Relaxed structures: Li(110) on Al-ended Ti2AlC(0001) (211 MAX structure)

The metal film is strained to fit the substrate, and the learned potential PET-MAD placed it. DFT then relaxed the substrate's upper half and the film's two nearest planes, with the rest of the film rigid.

The strained film alone (44 Li atoms), relaxed in r2SCAN+rVV10:
44
Lattice="-4.5741 7.9226 0 -9.1483 -5.2817 0 0 0 32.1917" pbc="T T F"
Li -7.782 -3.568 19.348
Li -8.65 -0.239 19.281
Li -3.716 0.778 19.336
Li -4.496 4.109 19.321
Li -10.72 -2.387 19.364
Li -5.71 -1.378 19.352
Li -0.787 -0.407 19.392
Li -11.594 1.045 19.35
Li -6.618 1.979 19.356
Li -9.489 3.153 19.413
Li -7.434 5.291 19.372
Li -8.036 -1.8 21.677
Li -3.063 -0.864 21.718
Li -10.969 -0.591 21.73
Li -5.977 0.355 21.722
Li -0.896 1.267 21.724
Li -8.886 1.571 21.724
Li -3.839 2.498 21.719
Li -6.776 3.694 21.724
Li -4.727 5.883 21.715
Li -11.793 2.761 21.758
Li -9.694 4.918 21.769
Li -7.476 -3.438 24.177
Li -10.386 -2.238 24.177
Li -5.397 -1.277 24.177
Li -8.307 -0.077 24.177
Li -3.317 0.883 24.177
Li -11.218 1.123 24.177
Li -6.228 2.084 24.177
Li -9.139 3.284 24.177
Li -4.149 4.244 24.177
Li -7.06 5.445 24.177
Li -4.981 7.606 24.177
Li -7.892 -1.758 26.633
Li -2.902 -0.797 26.633
Li -10.802 -0.557 26.633
Li -5.812 0.403 26.633
Li -0.822 1.363 26.633
Li -8.723 1.604 26.633
Li -3.733 2.564 26.633
Li -11.634 2.804 26.633
Li -6.644 3.764 26.633
Li -9.555 4.965 26.633
Li -4.565 5.925 26.633

The substrate's slab alone (24 Al, 24 C and 48 Ti atoms), relaxed in r2SCAN+rVV10:
96
Lattice="-4.5741 7.9226 0 -9.1483 -5.2817 0 0 0 32.1917" pbc="T T F"
Ti -9.149 -3.521 5.5
Ti -6.099 -3.521 5.5
Ti -10.674 -0.88 5.5
Ti -7.624 -0.88 5.5
Ti -4.575 -0.88 5.5
Ti -1.525 -0.88 5.5
Ti -12.198 1.761 5.5
Ti -9.149 1.761 5.5
Ti -6.099 1.761 5.5
Ti -3.05 1.761 5.5
Ti -7.624 4.401 5.5
Ti -4.575 4.401 5.5
C -7.624 -2.641 6.618
C -4.575 -2.641 6.618
C -9.149 0 6.618
C -6.099 0 6.618
C -3.05 0 6.618
C -0.001 0 6.618
C -10.674 2.641 6.618
C -7.624 2.641 6.618
C -4.575 2.641 6.618
C -1.525 2.641 6.618
C -6.099 5.281 6.618
C -3.05 5.281 6.618
Ti -7.624 -4.402 7.792
Ti -9.149 -1.761 7.792
Ti -6.099 -1.761 7.792
Ti -3.05 -1.761 7.792
Ti -10.674 0.88 7.792
Ti -7.624 0.88 7.792
Ti -4.575 0.88 7.792
Ti -1.525 0.88 7.792
Ti -9.149 3.52 7.792
Ti -6.099 3.52 7.792
Ti -3.05 3.52 7.792
Ti -4.575 6.161 7.792
Al -9.148 -3.521 10.059
Al -6.099 -3.521 10.059
Al -10.673 -0.88 10.059
Al -7.623 -0.88 10.059
Al -4.574 -0.88 10.059
Al -1.525 -0.88 10.059
Al -12.198 1.761 10.059
Al -9.148 1.761 10.059
Al -6.099 1.761 10.059
Al -3.049 1.761 10.059
Al -7.623 4.401 10.059
Al -4.574 4.401 10.059
Ti -7.623 -4.401 12.334
Ti -9.148 -1.761 12.334
Ti -6.099 -1.761 12.334
Ti -3.049 -1.76 12.334
Ti -10.673 0.88 12.334
Ti -7.623 0.88 12.334
Ti -4.574 0.88 12.334
Ti -1.525 0.88 12.334
Ti -9.148 3.521 12.334
Ti -6.099 3.521 12.334
Ti -3.049 3.521 12.334
Ti -4.574 6.162 12.334
C -7.624 -2.641 13.472
C -4.575 -2.641 13.472
C -9.149 0 13.472
C -6.099 0 13.472
C -3.05 0 13.472
C 0 0 13.472
C -10.673 2.641 13.472
C -7.624 2.641 13.472
C -4.574 2.641 13.472
C -1.525 2.641 13.472
C -6.099 5.282 13.472
C -3.05 5.282 13.472
Ti -9.149 -3.521 14.634
Ti -6.099 -3.521 14.634
Ti -10.674 -0.88 14.634
Ti -7.624 -0.88 14.634
Ti -4.575 -0.88 14.634
Ti -1.525 -0.88 14.634
Ti -12.198 1.761 14.634
Ti -9.149 1.761 14.634
Ti -6.099 1.761 14.634
Ti -3.05 1.761 14.634
Ti -7.624 4.402 14.634
Ti -4.575 4.402 14.634
Al -7.624 -4.401 16.864
Al -9.149 -1.76 16.864
Al -6.099 -1.76 16.864
Al -3.05 -1.76 16.864
Al -10.673 0.88 16.864
Al -7.624 0.88 16.864
Al -4.574 0.88 16.864
Al -1.525 0.88 16.864
Al -9.149 3.521 16.864
Al -6.099 3.521 16.864
Al -3.05 3.521 16.864
Al -4.574 6.162 16.864

The strained film alone (44 Li atoms), relaxed in r2SCAN+rVV10:
44
Lattice="-4.5741 7.9226 0 -9.1483 -5.2817 0 0 0 32.1917" pbc="T T F"
Li -7.539 -3.8 19.161
Li -10.45 -2.6 19.161
Li -5.46 -1.64 19.161
Li -8.371 -0.439 19.161
Li -3.381 0.521 19.161
Li -11.282 0.761 19.161
Li -6.292 1.721 19.161
Li -9.202 2.922 19.161
Li -4.213 3.882 19.161
Li -7.123 5.083 19.161
Li -5.044 7.243 19.161
Li -7.952 -2.119 21.547
Li -2.962 -1.159 21.547
Li -10.862 -0.919 21.547
Li -5.873 0.041 21.547
Li -0.883 1.002 21.547
Li -8.783 1.242 21.547
Li -3.793 2.202 21.547
Li -11.694 2.442 21.547
Li -6.704 3.402 21.547
Li -9.615 4.603 21.547
Li -4.625 5.563 21.547
Li -7.539 -3.802 23.997
Li -10.449 -2.602 23.997
Li -5.459 -1.642 23.997
Li -8.37 -0.441 23.997
Li -3.38 0.519 23.997
Li -11.281 0.759 23.997
Li -6.291 1.72 23.997
Li -9.202 2.92 23.997
Li -4.212 3.88 23.997
Li -7.123 5.081 23.997
Li -5.044 7.241 23.997
Li -7.954 -2.122 26.453
Li -2.965 -1.161 26.453
Li -10.865 -0.921 26.453
Li -5.875 0.039 26.453
Li -0.885 0.999 26.453
Li -8.786 1.239 26.453
Li -3.796 2.2 26.453
Li -11.697 2.44 26.453
Li -6.707 3.4 26.453
Li -9.618 4.601 26.453
Li -4.628 5.561 26.453
